Relaxed structures from a DFT study of the aqueous equilibrium [NbOCl2(OH)2(H2O)]⁻ ⇌ [NbOCl2(OH)3]²⁻ + H⁺

They can include metastable forms and fragments. Learned potentials proposed many of the starting structures.

A dissolved species (2 Cl, 3 H, 1 Nb and 4 O atoms, charge -2, singlet), relaxed in B3LYP-D4 in a continuum of water:
10
pbc="F F F"
Nb -0.057 0.265 -0.574
Cl -0.039 -0.801 2.089
Cl -2.258 1.47 0.029
O -1.212 -1.338 -0.785
O 0.811 1.743 0.43
O 0.036 0.85 -2.214
O 1.618 -0.813 -0.63
H -1.472 -1.773 0.042
H 0.782 1.658 1.396
H 1.791 -1.26 0.215

A dissolved species (2 Cl, 1 H, 1 Nb and 3 O atoms, charge -2, singlet), relaxed in B3LYP-D4 in a continuum of water:
7
pbc="F F F"
Nb 0.196 -0.196 0.387
Cl 0.469 -1.446 -1.824
Cl -0.407 1.471 2.155
O -0.539 -1.6 1.2
O -0.812 1.093 -0.838
O 1.95 -0.147 0.688
H -0.858 0.825 -1.767

A dissolved species (2 Cl, 3 H, 1 Nb and 4 O atoms, charge -2, singlet), relaxed in B3LYP-D4 in a continuum of water:
10
pbc="F F F"
Nb 0.553 -0.132 -0.013
Cl 1.142 0.93 -2.304
Cl -0.112 -2.228 -1.385
O 0.773 1.645 0.798
O -0.1 -1.029 1.631
O -1.448 0.392 -0.427
O 2.203 -0.735 0.174
H -1.052 -0.918 1.782
H -1.961 -0.161 -1.031
H 0.003 2.235 0.773

A dissolved species with 12 outer waters (2 Cl, 27 H, 1 Nb and 16 O atoms, charge -2, singlet), relaxed in B3LYP-D4 in a continuum of water:
46
pbc="F F F"
Nb 0.378 -0.624 0.117
Cl 1.048 -2.719 1.937
Cl -1.612 -0.331 1.829
O -0.83 -2.108 -0.51
O 1.385 0.46 1.399
O -0.168 0.62 -0.99
O 1.926 -1.238 -0.887
H -0.976 -2.845 0.103
H 1.706 0.152 2.277
H 2.615 -1.843 -0.518
O 2.014 -0.46 3.967
H 1.669 -1.307 3.617
H 1.217 0.039 4.263
O -2.666 1.759 -1.313
H -2.767 2.209 -0.451
H -1.737 1.441 -1.278
O -2.228 2.726 1.356
H -2.157 1.771 1.576
H -2.884 3.08 1.977
O -0.263 1.114 4.381
H 0.036 1.872 3.833
H -0.778 0.587 3.737
O 0.468 2.898 2.253
H 0.807 2.057 1.854
H -0.451 2.978 1.919
O -0.295 0.505 -3.82
H -1.035 -0.135 -3.951
H -0.26 0.625 -2.848
O -0.324 -3.192 -3.02
H 0.459 -2.675 -3.318
H -0.488 -2.853 -2.108
O 1.766 -1.396 -3.63
H 1.107 -0.688 -3.815
H 1.916 -1.318 -2.657
O -2.276 -1.457 -4.029
H -1.626 -2.157 -3.786
H -2.731 -1.275 -3.172
O -3.252 -1.022 -1.456
H -2.437 -1.403 -1.055
H -3.154 -0.052 -1.339
O 3.692 -2.991 0.306
H 3.007 -3.056 1.009
H 4.435 -2.531 0.725
O 2.038 5.016 1.469
H 2.239 5.506 2.28
H 1.469 4.264 1.766

A dissolved species with 12 outer waters (2 Cl, 27 H, 1 Nb and 16 O atoms, charge -2, singlet), relaxed in B3LYP-D4 in a continuum of water:
46
pbc="F F F"
Nb 0.692 -0.629 0.038
Cl 0.31 -2.056 2.597
Cl -1.36 0.856 0.927
O -0.758 -1.843 -0.454
O 1.656 0.558 1.294
O 0.861 0.274 -1.462
O 2.159 -1.854 -0.209
H -1.352 -2.345 0.151
H 1.348 0.729 2.205
H 2.473 -2.515 0.453
O 3.365 0.937 -2.391
H 2.454 0.703 -2.094
H 3.535 0.358 -3.149
O -2.373 -3.188 1.372
H -1.659 -2.984 2.009
H -3.021 -2.457 1.488
O -0.15 3.747 0.001
H -0.599 2.968 0.386
H 0.807 3.568 0.171
O 0.234 0.874 3.794
H 0.202 -0.103 3.721
H -0.484 1.156 3.199
O -2.453 -1.204 -2.53
H -1.804 -1.383 -1.808
H -2.501 -0.223 -2.61
O -3.964 -0.92 1.378
H -4.489 -0.572 2.115
H -3.217 -0.292 1.266
O -4.839 -1.742 -1.203
H -4.008 -1.573 -1.706
H -4.626 -1.445 -0.296
O 2.469 2.973 0.391
H 2.938 3.396 1.125
H 2.23 2.069 0.728
O 5.017 0.305 -0.252
H 4.444 0.534 -1.021
H 5.718 0.973 -0.264
O -0.22 2.568 -2.53
H 0.21 1.732 -2.237
H -0.224 3.109 -1.706
O 2.859 -3.674 1.755
H 2.109 -3.301 2.269
H 3.652 -3.4 2.242
O -2.734 1.555 -2.774
H -1.836 1.976 -2.723
H -3.068 1.781 -3.655
